Relaxed structures from a DFT study of these cases:
- bis(ethylcyclopentadienyl)ruthenium adsorbed on a full inhibitor layer of 1,3-dimethylimidazol-2-ylidene (bound by IMe → C5H7N2* + ½ H2; 3.4 per nm²) on bare Cu(111)
- the reaction Ru(EtCp)2 → C14H17Ru* + H* (by C-H scission; Ru(EtCp)2 = bis(ethylcyclopentadienyl)ruthenium) at a full inhibitor layer of 1,3-dimethylimidazol-2-ylidene (bound by IMe → C5H7N2* + ½ H2; 3.4 per nm²) on bare Cu(111)
- the reaction Ru(EtCp)2 → Ru(EtCp)* + EtCp* (Ru(EtCp)2 = bis(ethylcyclopentadienyl)ruthenium) at a full inhibitor layer of 1,3-dimethylimidazol-2-ylidene (bound by IMe → C5H7N2* + ½ H2; 3.4 per nm²) on bare Cu(111)
- bis(ethylcyclopentadienyl)ruthenium adsorbed on a full inhibitor layer of 1,3-dimethylimidazol-2-ylidene (bound by IMe → C5H7N2* + ½ H2; 3.4 per nm²), less one molecule per cell, on bare Cu(111)
- the reaction Ru(EtCp)2 → C14H17Ru* + H* (by C-H scission; Ru(EtCp)2 = bis(ethylcyclopentadienyl)ruthenium) at a full inhibitor layer of 1,3-dimethylimidazol-2-ylidene (bound by IMe → C5H7N2* + ½ H2; 3.4 per nm²), less one molecule per cell, on bare Cu(111)

They can include metastable forms and reference structures, such as a clean host or a free molecule. Learned potentials proposed many of the starting structures, and made any amorphous part.

A slab (C39Cu108H53N10Ru), relaxed in r2SCAN+rVV10 with the first 54 atoms held:
211
Lattice="13.0813 0 0 -6.5407 11.3288 0 0 0 30" pbc="T T F"
Cu 2.907 0 6
Cu 7.267 0 6
Cu 11.628 0 6
Cu 0.727 1.259 6
Cu 5.087 1.259 6
Cu 9.448 1.259 6
Cu -1.454 2.518 6
Cu 2.907 2.518 6
Cu 7.267 2.518 6
Cu 0.727 3.776 6
Cu 5.087 3.776 6
Cu 9.448 3.776 6
Cu -1.454 5.035 6
Cu 2.907 5.035 6
Cu 7.267 5.035 6
Cu -3.634 6.294 6
Cu 0.727 6.294 6
Cu 5.087 6.294 6
Cu -1.454 7.553 6
Cu 2.907 7.553 6
Cu 7.267 7.553 6
Cu -3.634 8.811 6
Cu 0.727 8.811 6
Cu 5.087 8.811 6
Cu -5.814 10.07 6
Cu -1.453 10.07 6
Cu 2.907 10.07 6
Cu 1.454 0 8.056
Cu 5.814 0 8.056
Cu 10.174 0 8.056
Cu -0.727 1.259 8.056
Cu 3.634 1.259 8.056
Cu 7.994 1.259 8.056
Cu 1.454 2.518 8.056
Cu 5.814 2.518 8.056
Cu 10.174 2.518 8.056
Cu -0.727 3.776 8.056
Cu 3.634 3.776 8.056
Cu 7.994 3.776 8.056
Cu -2.907 5.035 8.056
Cu 1.454 5.035 8.056
Cu 5.814 5.035 8.056
Cu -0.727 6.294 8.056
Cu 3.634 6.294 8.056
Cu 7.994 6.294 8.056
Cu -2.907 7.553 8.056
Cu 1.454 7.553 8.056
Cu 5.814 7.553 8.056
Cu -5.087 8.811 8.056
Cu -0.727 8.811 8.056
Cu 3.634 8.811 8.056
Cu -2.907 10.07 8.056
Cu 1.454 10.07 8.056
Cu 5.814 10.07 8.056
Cu 6.525 8.795 10.048
Cu 13.07 0.01 10.092
Cu 2.136 1.237 10.098
Cu 6.548 1.237 10.078
Cu 10.881 1.243 10.088
Cu 4.36 2.526 10.109
Cu 8.722 2.481 10.099
Cu 2.151 3.763 10.108
Cu 6.504 3.764 10.117
Cu 10.892 3.754 10.076
Cu 0.002 5.002 10.092
Cu 8.71 5.058 10.127
Cu -2.2 6.272 10.1
Cu 2.173 6.275 10.069
Cu 6.531 6.282 10.072
Cu 4.359 7.512 10.104
Cu 0.009 7.566 10.1
Cu -2.186 8.797 10.082
Cu -4.36 10.041 10.073
Cu 0.02 10.057 10.137
Cu 4.315 10.052 10.089
Cu -2.182 11.311 10.062
Cu 0.011 2.499 10.163
Cu 4.376 5.016 10.16
Cu -4.327 7.539 10.151
Cu 2.152 8.828 10.195
Cu 2.178 11.32 10.225
Cu 7.275 7.578 12.048
Cu 7.244 10.025 12.03
Cu 2.893 0.004 12.064
Cu 5.057 1.213 12.066
Cu 2.857 2.471 12.069
Cu 7.256 2.537 12.075
Cu 11.603 2.523 12.095
Cu 9.43 3.792 12.075
Cu -1.465 5.007 12.084
Cu 2.89 5.018 12.108
Cu 7.239 5.026 12.1
Cu 0.732 6.269 12.066
Cu -1.462 7.507 12.058
Cu 2.906 7.476 12.081
Cu 5.092 8.786 12.063
Cu -1.48 10.05 12.069
Cu 5.074 11.296 12.061
Cu 7.223 0.042 12.223
Cu -3.623 8.875 12.224
Cu 0.691 1.163 12.322
Cu 9.492 1.296 12.265
Cu 5.001 3.675 12.341
Cu 0.71 3.768 12.295
Cu 5.142 6.298 12.255
Cu 2.945 9.993 12.326
Cu -3.615 6.29 12.364
Cu 0.661 8.765 12.36
C 6.751 0.246 14.147
H 7.162 5.772 14.07
C 6.089 6.012 14.057
C 9.946 1.36 14.217
C -3.286 9.123 14.182
H 7.238 9.864 14.24
C 3.229 10.189 14.248
H 5.822 0.79 14.342
C 0.471 1.239 14.26
H 3.523 1.615 14.299
C 0.658 3.737 14.291
C 4.879 3.869 14.287
C -3.641 6.651 14.295
C 0.186 9.067 14.254
H 2.437 7.581 14.359
H -2.245 9.363 14.413
H 10.891 1.84 14.499
H 9.924 4.014 14.55
H 0.623 6.406 14.462
H 7.544 0.817 14.633
H 6.032 6.953 14.616
H -3.884 9.92 14.631
H 9.146 1.955 14.666
H 1.602 4.154 14.669
H -0.155 4.366 14.661
H 4.148 7.464 14.749
H 8.18 4.04 14.838
N 5.432 4.978 14.845
H -1.105 6.451 14.814
N 0.095 10.293 14.843
N 9.914 0.057 14.88
N 0.469 2.43 14.916
N -3.604 7.881 14.882
H 5.606 9.976 14.894
C 3.191 7.842 15.106
C 6.65 10.217 15.091
C 9.148 4.359 15.237
C -0.121 6.76 15.18
N 0.287 0.315 15.258
C 3.741 1.88 15.339
N 9.23 5.797 15.346
N -0.044 8.198 15.287
N 3.234 9.277 15.27
N 4.475 3.128 15.367
H 4.329 1.077 15.791
H 2.803 1.989 15.884
H 6.985 9.707 15.996
H 2.943 7.378 16.06
H 9.299 3.919 16.223
C 5.397 4.928 16.22
H 0.067 6.321 16.162
C -3.824 7.795 16.238
C -0.168 10.187 16.189
C 3.451 11.226 16.245
C 0.286 2.261 16.271
C 0.169 0.928 16.487
C 9.086 6.482 16.532
C -0.26 8.865 16.473
C 3.369 9.896 16.493
C 4.789 3.762 16.55
H 1.98 4.887 16.841
H 5.8 5.719 16.83
H -0.244 11.055 16.82
H 10.098 0.739 16.908
H -3.812 8.668 16.868
H 0.279 3.096 16.955
H -1.708 4.683 17.132
H 0.003 0.362 17.389
H -0.452 8.339 17.395
H 3.39 9.339 17.416
H 4.528 3.347 17.508
H 8.897 5.977 17.464
C 2.007 5.144 17.89
H 1.668 7.354 17.878
C -1.611 4.77 18.204
C 1.854 6.452 18.441
H -1.955 6.95 18.557
H -1.215 2.665 18.859
H 2.384 3.175 18.884
C 2.233 4.241 18.973
C -1.729 5.976 18.962
C -1.347 3.705 19.118
Ru 0.276 5.16 19.227
H 1.419 9.102 19.435
C 1.979 6.37 19.865
C 2.22 4.994 20.186
H 0.042 8.337 20.224
C -1.536 5.651 20.339
C -1.291 4.244 20.443
C 1.069 8.674 20.377
C 1.95 7.515 20.826
H 2.975 7.876 20.975
H 1.065 9.473 21.12
H 2.37 4.602 21.181
H -1.575 6.341 21.169
H 10.109 2.334 21.53
H -0.47 2.611 21.52
C -1.126 3.465 21.706
H 1.614 7.147 21.8
C 10.612 2.977 22.253
H 9.951 3.819 22.463
H -0.626 4.088 22.452
H 10.746 2.411 23.177

A slab (C39Cu108H53N10Ru), relaxed in r2SCAN+rVV10 with the first 54 atoms held:
211
Lattice="13.0813 0 0 -6.5407 11.3288 0 0 0 30" pbc="T T F"
Cu 2.907 0 6
Cu 7.267 0 6
Cu 11.628 0 6
Cu 0.727 1.259 6
Cu 5.087 1.259 6
Cu 9.448 1.259 6
Cu -1.454 2.518 6
Cu 2.907 2.518 6
Cu 7.267 2.518 6
Cu 0.727 3.776 6
Cu 5.087 3.776 6
Cu 9.448 3.776 6
Cu -1.454 5.035 6
Cu 2.907 5.035 6
Cu 7.267 5.035 6
Cu -3.634 6.294 6
Cu 0.727 6.294 6
Cu 5.087 6.294 6
Cu -1.454 7.553 6
Cu 2.907 7.553 6
Cu 7.267 7.553 6
Cu -3.634 8.811 6
Cu 0.727 8.811 6
Cu 5.087 8.811 6
Cu -5.814 10.07 6
Cu -1.453 10.07 6
Cu 2.907 10.07 6
Cu 1.454 0 8.056
Cu 5.814 0 8.056
Cu 10.174 0 8.056
Cu -0.727 1.259 8.056
Cu 3.634 1.259 8.056
Cu 7.994 1.259 8.056
Cu 1.454 2.518 8.056
Cu 5.814 2.518 8.056
Cu 10.174 2.518 8.056
Cu -0.727 3.776 8.056
Cu 3.634 3.776 8.056
Cu 7.994 3.776 8.056
Cu -2.907 5.035 8.056
Cu 1.454 5.035 8.056
Cu 5.814 5.035 8.056
Cu -0.727 6.294 8.056
Cu 3.634 6.294 8.056
Cu 7.994 6.294 8.056
Cu -2.907 7.553 8.056
Cu 1.454 7.553 8.056
Cu 5.814 7.553 8.056
Cu -5.087 8.811 8.056
Cu -0.727 8.811 8.056
Cu 3.634 8.811 8.056
Cu -2.907 10.07 8.056
Cu 1.454 10.07 8.056
Cu 5.814 10.07 8.056
Cu 13.072 0.009 10.092
Cu 2.138 1.24 10.099
Cu 6.549 1.237 10.078
Cu 10.883 1.242 10.086
Cu 4.361 2.531 10.114
Cu 8.722 2.48 10.098
Cu 2.152 3.765 10.11
Cu 6.501 3.763 10.113
Cu 10.893 3.754 10.077
Cu 0.001 5.003 10.092
Cu 8.714 5.058 10.119
Cu -2.203 6.273 10.101
Cu 2.172 6.276 10.072
Cu 6.528 6.281 10.074
Cu 4.354 7.514 10.102
Cu 0.009 7.567 10.101
Cu -2.187 8.799 10.081
Cu 6.526 8.791 10.051
Cu -4.359 10.044 10.073
Cu 0.019 10.058 10.137
Cu 4.315 10.052 10.092
Cu -2.181 11.314 10.064
Cu 0.011 2.5 10.16
Cu 4.376 5.021 10.164
Cu -4.33 7.54 10.153
Cu 2.151 8.831 10.2
Cu 2.18 11.318 10.225
Cu 7.245 10.021 12.028
Cu 2.898 0.007 12.065
Cu 5.06 1.224 12.07
Cu 2.865 2.479 12.073
Cu 7.253 2.54 12.073
Cu 11.604 2.522 12.096
Cu 9.431 3.792 12.075
Cu -1.47 5.009 12.084
Cu 2.886 5.023 12.113
Cu 7.245 5.017 12.084
Cu 0.726 6.271 12.07
Cu -1.469 7.507 12.054
Cu 2.892 7.482 12.087
Cu 7.272 7.563 12.059
Cu 5.091 8.79 12.061
Cu -1.479 10.053 12.072
Cu 5.076 11.296 12.062
Cu 7.228 0.045 12.218
Cu -3.623 8.876 12.221
Cu 0.698 1.163 12.314
Cu 9.493 1.294 12.259
Cu 0.706 3.769 12.288
Cu 5.137 6.307 12.254
Cu 5.011 3.704 12.365
Cu -3.629 6.287 12.368
Cu 0.657 8.766 12.363
Cu 2.946 9.99 12.35
C 6.773 0.258 14.145
C 5.926 6.206 14.123
C 9.961 1.365 14.206
H 7.015 6.149 14.217
H 3.531 7.533 14.245
C -3.294 9.128 14.179
C 0.149 9.079 14.245
H 7.249 9.856 14.224
H 5.856 0.819 14.344
C 0.483 1.235 14.251
H 3.639 1.634 14.292
C 0.64 3.735 14.284
C 4.871 3.958 14.307
C -3.694 6.662 14.293
C 3.248 10.189 14.279
H -2.253 9.359 14.414
H 10.906 1.848 14.483
H 0.558 6.404 14.502
H 7.579 0.81 14.63
H 9.162 1.965 14.65
H 9.87 4.001 14.629
H 5.643 7.127 14.641
H -3.886 9.932 14.623
H 8.106 4.097 14.723
H 1.583 4.158 14.657
H -0.177 4.358 14.656
H -1.19 6.492 14.719
N 0.092 10.306 14.837
N 9.929 0.07 14.887
N 0.464 2.426 14.908
N 5.374 5.085 14.879
N -3.627 7.89 14.88
H 5.623 9.973 14.893
C 6.669 10.21 15.081
N 0.311 0.308 15.248
C 9.037 4.379 15.227
C -0.231 6.778 15.162
C 3.179 7.859 15.229
C 3.792 1.924 15.337
N 9.156 5.814 15.343
N -0.122 8.215 15.274
N 3.271 9.299 15.322
N 4.503 3.186 15.379
H 2.152 7.525 15.354
H 4.365 1.144 15.843
H 2.82 2.029 15.821
H 3.802 7.407 16.002
H 7.011 9.698 15.981
H 9.061 3.94 16.225
H -0.132 6.339 16.157
C -3.838 7.808 16.239
C -0.181 10.204 16.181
C 0.276 2.253 16.262
C 5.348 5.011 16.253
C 3.47 11.27 16.255
C 0.179 0.917 16.476
C 9.041 6.498 16.531
C -0.319 8.885 16.461
C 3.397 9.947 16.532
C 4.794 3.815 16.571
H 1.745 4.866 16.731
H -0.233 11.073 16.815
H 10.128 0.797 16.897
H 0.237 3.088 16.944
H 5.725 5.807 16.874
H -3.804 8.679 16.869
H 0.016 0.347 17.375
H -1.885 4.516 17.437
H -0.516 8.364 17.383
H 4.554 3.377 17.524
H 8.847 5.998 17.465
H 3.421 9.411 17.467
C 1.88 5.128 17.771
H 1.722 7.362 17.754
C 1.878 6.449 18.311
H -1.91 7.042 18.355
C -1.697 4.82 18.457
H -1.064 2.094 18.566
H 2.184 3.143 18.761
C 2.124 4.218 18.845
H 9.545 2.295 18.928
C -1.696 6.164 18.943
Ru 0.28 5.296 19.251
C 11.628 2.448 19.522
C -1.415 3.941 19.553
H 10.185 0.824 19.671
C 10.205 1.915 19.711
C 2.12 6.37 19.72
H 4.095 8.293 19.689
C 2.279 4.983 20.043
H -0.799 2.049 20.302
C -1.411 6.127 20.342
H 1.651 8.352 20.313
C 2.297 7.532 20.642
H 9.792 2.229 20.672
C -1.24 4.759 20.715
C 3.752 8.005 20.685
H 2.476 4.589 21.029
H -1.342 6.98 21
H 4.408 7.208 21.04
H 3.869 8.865 21.347
H 1.967 7.256 21.647
H -1.018 4.393 21.707

A slab (C25Cu108H35N10), relaxed in r2SCAN+rVV10 with the first 54 atoms held:
178
Lattice="13.0813 0 0 -6.5407 11.3288 0 0 0 25" pbc="T T F"
Cu 2.907 0 6
Cu 7.267 0 6
Cu 11.628 0 6
Cu 0.727 1.259 6
Cu 5.087 1.259 6
Cu 9.448 1.259 6
Cu -1.454 2.518 6
Cu 2.907 2.518 6
Cu 7.267 2.518 6
Cu 0.727 3.776 6
Cu 5.087 3.776 6
Cu 9.448 3.776 6
Cu -1.454 5.035 6
Cu 2.907 5.035 6
Cu 7.267 5.035 6
Cu -3.634 6.294 6
Cu 0.727 6.294 6
Cu 5.087 6.294 6
Cu -1.454 7.553 6
Cu 2.907 7.553 6
Cu 7.267 7.553 6
Cu -3.634 8.811 6
Cu 0.727 8.811 6
Cu 5.087 8.811 6
Cu -5.814 10.07 6
Cu -1.453 10.07 6
Cu 2.907 10.07 6
Cu 1.454 0 8.056
Cu 5.814 0 8.056
Cu 10.174 0 8.056
Cu -0.727 1.259 8.056
Cu 3.634 1.259 8.056
Cu 7.994 1.259 8.056
Cu 1.454 2.518 8.056
Cu 5.814 2.518 8.056
Cu 10.174 2.518 8.056
Cu -0.727 3.776 8.056
Cu 3.634 3.776 8.056
Cu 7.994 3.776 8.056
Cu -2.907 5.035 8.056
Cu 1.454 5.035 8.056
Cu 5.814 5.035 8.056
Cu -0.727 6.294 8.056
Cu 3.634 6.294 8.056
Cu 7.994 6.294 8.056
Cu -2.907 7.553 8.056
Cu 1.454 7.553 8.056
Cu 5.814 7.553 8.056
Cu -5.087 8.811 8.056
Cu -0.727 8.811 8.056
Cu 3.634 8.811 8.056
Cu -2.907 10.07 8.056
Cu 1.454 10.07 8.056
Cu 5.814 10.07 8.056
Cu 8.707 5.01 10.047
Cu 0.006 0.004 10.097
Cu 6.532 1.241 10.07
Cu 10.892 1.243 10.081
Cu 4.353 2.536 10.133
Cu 8.717 2.476 10.093
Cu 10.906 3.741 10.073
Cu 2.159 3.759 10.112
Cu 6.488 3.756 10.104
Cu 0.013 4.999 10.092
Cu -2.169 6.275 10.052
Cu 2.172 6.279 10.068
Cu 6.523 6.275 10.057
Cu 4.337 7.537 10.072
Cu 0.009 7.577 10.099
Cu 8.714 7.552 10.113
Cu -2.203 8.799 10.114
Cu 6.528 8.793 10.059
Cu -0.004 10.075 10.135
Cu 4.31 10.061 10.089
Cu -2.193 11.316 10.109
Cu 2.166 1.198 10.185
Cu 0.029 2.491 10.158
Cu 4.37 5.033 10.153
Cu 2.138 8.855 10.202
Cu -4.33 10.046 10.155
Cu 2.178 11.327 10.21
Cu 7.283 5 12.045
Cu 9.46 6.203 12.041
Cu 5.058 8.825 12.041
Cu 5.069 1.289 12.081
Cu 2.902 2.507 12.101
Cu 11.623 2.52 12.099
Cu 7.251 2.554 12.072
Cu 9.441 3.779 12.082
Cu -1.461 5.002 12.079
Cu 2.894 5.055 12.114
Cu 0.728 6.292 12.068
Cu -1.475 7.471 12.065
Cu 2.865 7.525 12.08
Cu 7.244 7.501 12.089
Cu -1.491 10.006 12.118
Cu 7.254 10.002 12.05
Cu 5.082 11.296 12.055
Cu 7.222 0.081 12.176
Cu 9.501 1.317 12.231
Cu 5.112 6.374 12.163
Cu 0.69 1.182 12.315
Cu 0.735 3.792 12.28
Cu -3.655 8.642 12.33
Cu 0.637 8.804 12.345
Cu -3.592 11.251 12.313
Cu 5.06 3.84 12.418
Cu 2.922 10.04 12.382
C 5.918 6.809 14.004
C 6.797 0.414 14.09
H 8.908 5.943 14.143
C 0.413 1.337 14.245
C 9.999 1.52 14.163
H 6.965 7.054 14.222
C 0.029 9.247 14.183
H 5.909 1.022 14.298
C 0.669 3.828 14.276
C 5.06 4.462 14.305
C -3.594 8.55 14.287
H 7.215 9.946 14.29
C 3.166 10.349 14.314
C -3.214 11.016 14.279
H 10.969 1.966 14.407
H 3.841 2.211 14.406
H -1.145 6.685 14.415
H 5.342 7.651 14.398
H 2.629 7.766 14.354
H -2.2 11.304 14.546
H 7.627 0.939 14.563
H 9.243 2.187 14.598
H -0.175 4.442 14.605
H 1.584 4.275 14.687
H 0.586 6.539 14.709
H 5.517 10.12 14.744
H 2.655 0.405 14.754
N 5.559 5.636 14.801
N 0.075 10.471 14.786
N 9.92 0.243 14.881
N 0.49 2.521 14.907
N -3.446 9.731 14.939
C -0.342 6.958 15.108
C 6.539 10.324 15.061
N 0.203 0.418 15.241
C 9.174 6.202 15.174
N -0.238 8.392 15.222
N -3.762 7.636 15.3
C 4.012 2.508 15.445
N 4.694 3.777 15.432
H -2.972 5.689 15.412
C 2.916 8.071 15.366
N 3.123 9.501 15.391
H 3.824 7.541 15.654
H 8.383 5.849 15.838
H 4.616 1.749 15.944
H 3.049 2.599 15.952
H 6.753 9.815 16.001
H -0.543 6.542 16.096
H 2.12 7.809 16.064
C -0.122 10.373 16.142
C 5.522 5.656 16.178
C 9.997 0.157 16.253
C 0.343 2.348 16.266
C -3.537 9.575 16.301
C -0.317 9.061 16.421
C 0.166 1.021 16.478
C -3.739 8.255 16.534
C 4.972 4.486 16.579
C 3.302 10.181 16.577
H 5.878 6.505 16.739
H -0.106 11.24 16.78
H 10.156 1.029 16.863
H 0.383 3.178 16.951
H -3.446 10.409 16.975
H -0.526 8.554 17.347
H 0 0.458 17.38
H -3.858 7.702 17.451
H 3.276 9.68 17.53
H 4.748 4.099 17.559

A slab (C39Cu108H53N10Ru), relaxed in r2SCAN+rVV10 with the first 54 atoms held:
211
Lattice="13.0813 0 0 -6.5407 11.3288 0 0 0 30" pbc="T T F"
Cu 2.907 0 6
Cu 7.267 0 6
Cu 11.628 0 6
Cu 0.727 1.259 6
Cu 5.087 1.259 6
Cu 9.448 1.259 6
Cu -1.454 2.518 6
Cu 2.907 2.518 6
Cu 7.267 2.518 6
Cu 0.727 3.776 6
Cu 5.087 3.776 6
Cu 9.448 3.776 6
Cu -1.454 5.035 6
Cu 2.907 5.035 6
Cu 7.267 5.035 6
Cu -3.634 6.294 6
Cu 0.727 6.294 6
Cu 5.087 6.294 6
Cu -1.454 7.553 6
Cu 2.907 7.553 6
Cu 7.267 7.553 6
Cu -3.634 8.811 6
Cu 0.727 8.811 6
Cu 5.087 8.811 6
Cu -5.814 10.07 6
Cu -1.453 10.07 6
Cu 2.907 10.07 6
Cu 1.454 0 8.056
Cu 5.814 0 8.056
Cu 10.174 0 8.056
Cu -0.727 1.259 8.056
Cu 3.634 1.259 8.056
Cu 7.994 1.259 8.056
Cu 1.454 2.518 8.056
Cu 5.814 2.518 8.056
Cu 10.174 2.518 8.056
Cu -0.727 3.776 8.056
Cu 3.634 3.776 8.056
Cu 7.994 3.776 8.056
Cu -2.907 5.035 8.056
Cu 1.454 5.035 8.056
Cu 5.814 5.035 8.056
Cu -0.727 6.294 8.056
Cu 3.634 6.294 8.056
Cu 7.994 6.294 8.056
Cu -2.907 7.553 8.056
Cu 1.454 7.553 8.056
Cu 5.814 7.553 8.056
Cu -5.087 8.811 8.056
Cu -0.727 8.811 8.056
Cu 3.634 8.811 8.056
Cu -2.907 10.07 8.056
Cu 1.454 10.07 8.056
Cu 5.814 10.07 8.056
Cu 2.173 1.217 10.129
Cu 6.574 1.229 10.082
Cu 10.902 1.245 10.092
Cu 0.046 2.5 10.148
Cu 4.363 2.543 10.094
Cu 8.741 2.49 10.086
Cu 6.507 3.743 10.117
Cu 2.167 3.763 10.074
Cu 10.892 3.752 10.098
Cu -0.035 4.98 10.139
Cu 8.716 4.99 10.067
Cu -2.169 6.257 10.077
Cu 2.158 6.265 10.051
Cu 6.527 6.275 10.05
Cu 4.341 7.549 10.071
Cu -4.366 7.568 10.11
Cu -0.008 7.571 10.105
Cu -2.203 8.815 10.143
Cu 2.124 8.825 10.135
Cu 6.51 8.802 10.079
Cu -4.35 10.045 10.129
Cu 4.335 10.076 10.123
Cu -2.172 11.321 10.061
Cu 13.059 0.023 10.161
Cu 4.38 5.032 10.151
Cu -0.025 10.063 10.196
Cu 2.188 11.291 10.16
Cu 5.129 1.329 12.011
Cu 7.27 5.033 12.038
Cu 9.408 6.245 12.016
Cu 2.826 7.478 12.021
Cu -1.378 2.518 12.063
Cu 2.963 2.528 12.06
Cu 7.299 2.54 12.121
Cu 2.915 5.035 12.076
Cu 0.676 6.277 12.051
Cu -1.51 7.49 12.069
Cu 7.225 7.527 12.083
Cu 5.058 8.835 12.101
Cu 7.25 10.026 12.066
Cu -3.595 11.293 12.13
Cu 7.296 0.016 12.205
Cu 11.58 0.037 12.232
Cu 9.48 1.259 12.16
Cu 9.471 3.749 12.21
Cu 5.087 6.37 12.156
Cu -1.538 10.113 12.214
Cu 0.796 1.223 12.319
Cu 0.804 3.809 12.257
Cu -1.503 4.967 12.273
Cu 2.868 9.895 12.277
Cu 5.122 3.838 12.42
Cu -3.687 8.654 12.385
Cu 0.561 8.766 12.377
H 8.685 2.514 13.091
C 5.795 6.838 14.002
C -2.445 10.886 13.962
H 3.33 0.335 14.118
C 10.923 0.419 14.123
H 9.481 4.457 14.094
C -2.511 4.603 14.081
H 6.837 7.157 14.131
C 3.421 9.467 14.144
C 7.458 0.206 14.172
C 1.037 1.463 14.247
C 1.353 3.938 14.191
H 1.89 7.188 14.247
H 10.142 1.167 14.31
C 5.291 4.398 14.322
H -2.413 5.655 14.339
H -0.413 6.618 14.264
C -3.389 8.643 14.347
C 0.254 9.132 14.308
H -5.213 10.09 14.283
H 4.567 2 14.386
H 2.36 4.321 14.404
H -1.528 11.307 14.364
H 8.434 0.526 14.533
H 6.766 0.991 14.492
H 5.216 7.641 14.459
H 11.795 0.804 14.649
H 8.533 6.297 14.572
H 3.469 6.52 14.621
H 0.644 4.622 14.661
H -1.381 2.868 14.759
N 5.588 5.639 14.816
N -2.822 9.781 14.824
N 3.977 10.518 14.8
N 1.228 2.653 14.877
N 0.573 10.317 14.895
H 6.224 10.28 14.853
C 2.697 7.196 14.981
N 3.204 8.542 15.138
C -5.82 10.471 15.106
C -1.921 3.721 15.186
N 0.974 0.555 15.273
C -0.479 6.957 15.304
C 4.657 2.28 15.436
N -0.03 8.321 15.375
N 5.058 3.661 15.451
H 8.142 3.854 15.524
N -3.725 7.962 15.485
C 8.71 6.676 15.578
H -1.515 6.883 15.629
H -1.155 4.275 15.74
H 5.406 1.65 15.921
H 3.691 2.15 15.928
H 0.143 6.321 15.935
H 2.331 6.848 15.948
H -5.559 9.953 16.028
H 9.335 5.968 16.125
H 7.761 6.777 16.103
C 4.12 10.262 16.144
C 1.262 2.497 16.245
C 10.171 3.128 16.164
C 8.743 3.221 16.163
C 5.512 5.662 16.194
C -2.82 9.829 16.193
C 0.53 10.235 16.267
C 3.644 9.012 16.355
C 1.1 1.173 16.498
C 5.18 4.413 16.597
C -3.381 8.673 16.62
C 0.15 8.973 16.574
H -2.417 10.666 16.736
H 5.672 6.567 16.755
H 4.536 10.986 16.819
H 1.411 3.333 16.908
H 0.802 11.071 16.887
C 8.216 2.282 17.101
C 10.514 2.149 17.153
H 7.169 2.121 17.31
H 3.561 8.425 17.254
H 1.076 0.62 17.423
H 11.528 1.852 17.387
H -0.034 8.491 17.52
H 5.021 3.998 17.578
H -3.555 8.296 17.613
C 9.316 1.603 17.712
H -1.757 6.654 17.782
H -0.417 4.52 17.932
Ru 9.414 3.688 18.22
H 0.58 5.961 18.223
H 8.624 6.51 18.345
H 9.254 0.825 18.459
C -0.247 5.359 18.609
C -1.518 6.189 18.741
C 8.999 5.705 18.957
C -2.703 5.399 19.202
H -1.344 7.015 19.446
H 0.067 4.956 19.574
H 7.108 4.742 19.67
C 8.187 4.77 19.665
C 10.403 4.258 20.069
H -1.793 3.768 20.445
C 9.057 3.871 20.352
H 8.753 3.04 20.971
